Relaxed structures: KBaSb

One point defect at a time was put into KBaSb: K vacancy; Ba vacancy; Ba interstitial. The perfect cell has 27 atoms. Its lattice was held, and the atoms relaxed.

KBaSb (P31m), relaxed in r2SCAN (our DFT code):
{"group": "P31m", "cell": {"a": 9.026, "c": 5.228}, "sites": [["Ba", "3c", 0, 0.4102, 0.4998], ["K", "3c", 0, 0.7528, 0.9998], ["Sb", "1a", 0, 0, 0.4998], ["Sb", "2b", "1/3", "2/3", 0.0006]]}

KBaSb (P31m), relaxed in PBEsol (our DFT code):
{"group": "P31m", "cell": {"a": 8.9, "c": 5.153}, "sites": [["Ba", "3c", 0, 0.4103, 0.4998], ["K", "3c", 0, 0.7525, 0.9998], ["Sb", "1a", 0, 0, 0.4997], ["Sb", "2b", "1/3", "2/3", 0.0007]]}

KBaSb (P31m), relaxed in SOGGA11 (VASP):
{"group": "P31m", "cell": {"a": 9.39, "c": 5.395}, "sites": [["Ba", "3c", 0, 0.4111, 0.4997], ["K", "3c", 0, 0.7537, 0.9998], ["Sb", "1a", 0, 0, 0.4997], ["Sb", "2b", "1/3", "2/3", 0.0009]]}

A neutral K vacancy in KBaSb (P31m), 27-atom cell, spin-polarized, relaxed in r2SCAN (our DFT code):
26
Lattice="9.0262 0 5.2282 -4.5131 7.8169 5.2282 -4.5131 -7.8169 5.2282" pbc="T T T"
Sb -0.012 0 2.622
Sb 0.011 -5.172 5.224
Sb 4.538 -2.57 5.211
Sb 4.538 2.57 5.211
Sb 0.011 5.172 5.224
K -1.147 -1.906 5.28
K 2.218 0 5.265
K -1.147 1.906 5.28
Ba -2.659 -4.724 7.736
Ba -2.659 4.724 7.736
Ba 5.344 0 7.809
Ba 1.862 -3.235 7.854
Sb 0.002 0 7.897
Ba 1.862 3.235 7.854
Ba -3.875 0 8.024
K 3.457 -5.942 10.419
K -1.112 -2 10.448
K 2.289 0 10.434
K -1.112 2 10.448
K 3.457 5.942 10.419
Sb 4.502 -2.63 10.466
Sb 4.502 2.63 10.466
Ba -3.888 0 12.929
Sb 0.032 0 13.016
Ba 1.914 -3.169 13.156
Ba 1.914 3.169 13.156

A neutral K vacancy in KBaSb (P31m), 27-atom cell, spin-polarized, relaxed in PBEsol (our DFT code):
26
Lattice="8.9 0 5.1531 -4.45 7.7076 5.1531 -4.45 -7.7076 5.1531" pbc="T T T"
Sb 0.005 0 2.593
Sb 0.003 -5.117 5.148
Sb 4.474 -2.542 5.14
Sb 4.474 2.542 5.14
Sb 0.003 5.117 5.148
K -1.133 -1.898 5.187
K 2.204 0 5.188
K -1.133 1.898 5.187
Ba -2.614 -4.661 7.634
Ba -2.614 4.661 7.634
Ba 1.841 -3.191 7.737
Ba 5.276 0 7.714
Ba 1.841 3.191 7.737
Sb -0.005 0 7.752
Ba -3.807 0 7.88
K 3.41 -5.855 10.292
Sb 4.432 -2.586 10.316
K -1.096 -1.956 10.287
K 2.227 0 10.278
K -1.096 1.956 10.287
Sb 4.432 2.586 10.316
K 3.41 5.855 10.292
Ba -3.781 0 12.757
Sb 0.015 0 12.846
Ba 1.864 -3.078 12.972
Ba 1.864 3.078 12.972

A neutral Ba vacancy in KBaSb (P31m), 27-atom cell, spin-polarized, relaxed in r2SCAN (our DFT code):
26
Lattice="9.0262 0 5.2282 -4.5131 7.8169 5.2282 -4.5131 -7.8169 5.2282" pbc="T T T"
Sb -0.132 0 2.394
K 2.323 0 4.994
Sb 0.008 -4.932 5.094
Sb 0.008 4.932 5.094
K -1.197 -1.757 5.185
K -1.197 1.757 5.185
Sb 4.381 -2.8 5.375
Sb 4.381 2.8 5.375
Ba 5.247 0 7.689
Ba -2.643 -4.507 7.772
Ba -2.643 4.507 7.772
Ba 1.673 -3.125 7.875
Ba -4.082 0 7.855
Sb -0.152 0 7.933
Ba 1.673 3.125 7.875
K 3.284 -5.977 10.095
K 3.284 5.977 10.095
K 2.289 0 10.29
Sb 4.478 -2.647 10.39
Sb 4.478 2.647 10.39
K -1.278 -1.736 10.834
K -1.278 1.736 10.834
K -6.119 0 11.145
Ba 1.998 -3.393 13.061
Ba 1.998 3.393 13.061
Sb 0.975 0 13.307

A neutral Ba vacancy in KBaSb (P31m), 27-atom cell, spin-polarized, relaxed in PBEsol (our DFT code):
26
Lattice="8.9 0 5.1531 -4.45 7.7076 5.1531 -4.45 -7.7076 5.1531" pbc="T T T"
Sb -0.147 0 2.377
K 2.272 0 4.934
Sb 0.011 -4.858 5.024
Sb 0.011 4.858 5.024
K -1.202 -1.736 5.117
K -1.202 1.736 5.117
Sb 4.313 -2.765 5.292
Sb 4.313 2.765 5.292
Ba 5.193 0 7.568
Ba -2.612 -4.44 7.66
Ba -4.062 0 7.749
Ba -2.612 4.44 7.66
Ba 1.643 -3.072 7.764
Sb -0.176 0 7.822
Ba 1.643 3.072 7.764
K 3.265 -5.913 9.93
K 3.265 5.913 9.93
K 2.263 0 10.11
Sb 4.406 -2.629 10.23
Sb 4.406 2.629 10.23
K -1.247 -1.705 10.706
K -1.247 1.705 10.706
K -6.039 0 11.014
Ba 1.977 -3.34 12.857
Ba 1.977 3.34 12.857
Sb 1.041 0 13.119

A neutral Ba interstitial in KBaSb (P31m), 27-atom cell, spin-polarized, relaxed in r2SCAN (our DFT code):
28
Lattice="9.0262 0 5.2282 -4.5131 7.8169 5.2282 -4.5131 -7.8169 5.2282" pbc="T T T"
Sb -0.534 -1.164 2.749
K -0.857 2.11 4.448
K 2.131 0.508 4.564
Sb 4.161 -2.503 5.105
K -2.454 -0.422 5.297
Sb 4.622 2.606 5.389
Sb -4.701 -2.772 5.468
Ba 0.71 -2.191 5.719
Ba 4.897 -0.16 7.537
Ba -2.451 4.022 7.507
Sb -0.256 0.596 7.59
Ba 1.878 3.255 7.643
Ba -2.202 -3.973 7.767
Ba -4.093 0.027 8.139
Ba -6.881 3.521 8.161
Ba 2.39 -4.163 8.286
K 3.148 5.623 10.211
K -0.897 -1.761 10.263
K 2.102 0.017 10.317
Sb 4.54 2.441 10.268
Sb -4.422 -2.537 10.471
K -1.015 1.996 10.494
Sb -4.521 2.36 10.585
K -7.03 -0.123 10.88
K 3.592 -6.212 11.079
Ba -3.698 -0.111 13.048
Ba 1.719 -3.086 13.086
Sb -0.023 0.158 13.196

A neutral Ba interstitial in KBaSb (P31m), 27-atom cell, spin-polarized, relaxed in PBEsol (our DFT code) (doubtful):
28
Lattice="8.9 0 5.1531 -4.45 7.7076 5.1531 -4.45 -7.7076 5.1531" pbc="T T T"
Sb -0.472 -1.141 2.719
K -0.865 2.083 4.423
K 2.112 0.5 4.492
Sb 4.111 -2.486 5.043
K -2.388 -0.46 5.239
Sb -4.63 -2.746 5.388
Ba 0.698 -2.194 5.629
Ba 4.771 -0.126 7.435
Ba -2.414 3.974 7.406
Sb -0.165 0.53 7.472
Ba 1.857 3.229 7.532
Ba -2.226 -3.944 7.668
Ba -4.093 0.032 8.008
Ba -6.78 3.486 8.032
Ba 2.448 -4.139 8.121
Sb 4.5 2.41 10.111
K 3.118 5.56 10.065
K -0.922 -1.701 10.151
K 2.085 0.03 10.195
Sb -4.368 -2.499 10.315
K -1.018 1.946 10.289
Sb 0.09 -5.088 10.394
Sb -4.488 2.31 10.479
K -6.934 -0.14 10.702
K 3.479 -6.126 10.951
Ba 1.689 -3.04 12.886
Ba -3.623 -0.114 12.877
Sb -0.025 0.236 13.02
